Relaxed structures: Ba0.5Pb0.5TiO3/KTaO3 on LaScO3(001)

Each layer is strained to the substrate's lattice, and an alloy is one ordered cell. In a superlattice, the layers' middles were held while the interfaces relaxed.

A superlattice of the two layers (Ba5K13O72Pb6Ta13Ti11), relaxed in r2SCAN:
120
Lattice="5.733 0 0 0 5.733 0 0 0 47.2516" pbc="T T T"
O 1.404 1.42 0.014
O 4.258 1.459 0.017
O 1.404 4.313 0.014
O 4.258 4.274 0.017
O 0.015 0 1.939
Ba 2.863 0 1.942
O 2.902 2.867 1.966
Pb 5.6 2.867 1.99
Ti 5.61 0 3.878
O 4.384 1.415 3.891
O 1.49 1.459 3.91
Ti 2.674 2.866 3.913
O 1.49 4.274 3.91
O 4.384 4.318 3.891
O 0.006 0 5.867
Ba 2.824 0 5.862
O 2.975 2.866 5.853
Pb 5.542 2.866 5.899
Ti 0 0 7.803
O 1.424 1.442 7.803
O 4.309 1.442 7.803
Ti 2.866 2.866 7.803
O 1.424 4.291 7.803
O 4.309 4.291 7.803
O 0 0 9.754
Ba 2.866 0 9.754
Pb 0 2.867 9.754
O 2.866 2.867 9.754
Ti 0 0 11.704
O 1.424 1.442 11.705
O 4.309 1.442 11.704
Ti 2.866 2.866 11.704
O 1.424 4.291 11.705
O 4.309 4.291 11.704
O 0 0 13.655
Ba 2.867 0 13.655
Pb 0 2.866 13.655
O 2.867 2.866 13.655
Ti 5.599 0 15.622
O 4.362 1.41 15.614
O 1.489 1.471 15.618
Ti 2.745 2.866 15.612
O 1.489 4.262 15.618
O 4.362 4.323 15.614
O 0.013 0 17.57
Ba 2.878 0 17.598
Pb 0.142 2.867 17.564
O 2.816 2.867 17.589
Ti 0.12 0 19.53
O 1.329 1.431 19.525
O 4.27 1.47 19.514
Ti 3.097 2.866 19.517
O 1.329 4.302 19.525
O 4.27 4.263 19.514
Pb 0.292 2.866 21.29
K 2.941 0 21.444
O 5.702 0 21.496
O 2.745 2.866 21.492
Ta 0.113 0 23.443
O 1.405 1.427 23.448
O 1.405 4.306 23.448
O 4.281 1.445 23.455
Ta 3.007 2.866 23.454
O 4.281 4.288 23.455
K 2.925 0 25.44
O 5.701 0 25.437
K 0.072 2.866 25.439
O 2.833 2.866 25.43
Ta 0.119 0 27.411
O 1.414 1.418 27.415
O 4.279 1.449 27.412
Ta 2.986 2.866 27.415
O 1.414 4.315 27.415
O 4.279 4.284 27.412
K 2.896 0 29.405
O 5.714 0 29.396
K 0.03 2.867 29.405
O 2.85 2.867 29.395
Ta 0 0 31.379
O 1.433 1.433 31.379
O 4.3 1.433 31.379
Ta 2.866 2.866 31.379
O 1.433 4.3 31.379
O 4.3 4.3 31.379
O 0 0 33.363
K 2.867 0 33.363
K 0 2.866 33.363
O 2.866 2.866 33.363
Ta 0 0 35.347
O 1.433 1.433 35.347
O 4.3 1.433 35.347
Ta 2.866 2.866 35.347
O 1.433 4.3 35.347
O 4.3 4.3 35.347
O 0 0 37.331
K 2.866 0 37.331
K 0 2.867 37.331
O 2.867 2.867 37.331
Ta 0.105 0 39.325
O 1.409 1.425 39.314
O 4.273 1.444 39.312
Ta 2.97 2.866 39.303
O 1.409 4.308 39.314
O 4.273 4.289 39.312
K 2.869 0 41.295
O 5.729 0 41.297
O 2.867 2.866 41.29
K 5.728 2.866 41.295
Ta 2.758 2.866 43.248
Ta 5.627 0 43.305
O 1.456 1.444 43.271
O 4.32 1.425 43.282
O 1.456 4.289 43.271
O 4.32 4.308 43.282
O 2.858 2.867 45.245
O 0.012 0 45.267
K 2.867 0 45.256
K 5.721 2.867 45.276
Ti 0.14 0 47.19
Ta 2.937 2.866 47.183
